Relaxed point defects in BiNaS2 (I41/amd)

Each is one defect in a periodic cell, named by the atoms that it adds and removes. Nearby atoms may have rearranged, and its site needn't be the most stable one. Unless it was free, the lattice is the bulk crystal's, which may come from another functional.

One Bi vacancy (Bi15Na16S32, net moment 0.6 μB), relaxed in r2SCAN+rVV10:
63
Lattice="-11.2724 0 0 0 -11.2724 0 16.9085 16.9085 11.5807" pbc="T T T"
S -9.39 -10.827 0.004
Na -8.279 -8.279 0
Bi -5.654 -5.654 0
Na -8.482 -2.793 0.001
Na -2.778 -2.778 0
S -5.573 -8.337 0.069
Bi -0.023 -5.528 0.087
S 0.03 -2.997 0.058
S -5.668 -2.703 0.059
S -5.66 -5.531 2.809
S -5.667 0.092 2.788
Na -2.823 -5.603 2.907
Na 2.791 -5.592 2.913
S -0.019 -5.498 2.854
Bi -5.577 -2.852 2.886
Bi 0.062 -2.836 2.88
Na -2.804 0.025 2.861
Na 2.756 0.045 2.931
Bi 0.097 2.526 2.902
Bi -5.559 2.739 2.896
S -2.892 -2.78 2.973
S 2.756 -2.747 2.959
S -2.889 2.863 2.969
S 2.751 2.862 2.976
S -0.041 0.023 3.092
S -0.071 -2.856 5.705
S 5.562 -2.82 5.668
S -0.058 2.817 5.653
S 5.58 2.787 5.677
Na 5.62 5.627 5.722
Bi -2.72 -2.729 5.786
Bi 2.903 -2.733 5.79
Na 5.627 -0.009 5.79
Bi -2.738 2.898 5.79
Bi 2.907 2.916 5.795
Na -0.012 5.624 5.79
S 2.816 -0.075 5.913
S 8.423 -0.056 5.903
Na -0.009 -0.016 5.859
S 2.78 5.566 5.876
S 8.453 5.578 5.928
S 5.659 5.595 8.488
S 2.857 2.744 8.608
S 8.499 2.748 8.611
S 2.89 8.392 8.622
Na 5.681 8.392 8.65
S 8.498 8.388 8.605
Na 5.661 2.833 8.719
Na 11.306 2.814 8.673
S 11.411 5.618 8.726
Bi 2.8 5.698 8.701
Bi 8.162 5.734 8.679
Na 11.317 8.427 8.668
Bi 2.784 11.332 8.695
Bi 8.375 11.349 8.685
S 5.728 11.242 8.792
S 11.378 11.249 8.772
Bi 11.38 5.613 11.494
S 13.911 5.666 11.523
S 14.205 11.24 11.521
S 8.572 11.335 11.511
S 6.081 7.518 11.577
Na 14.115 8.426 11.579
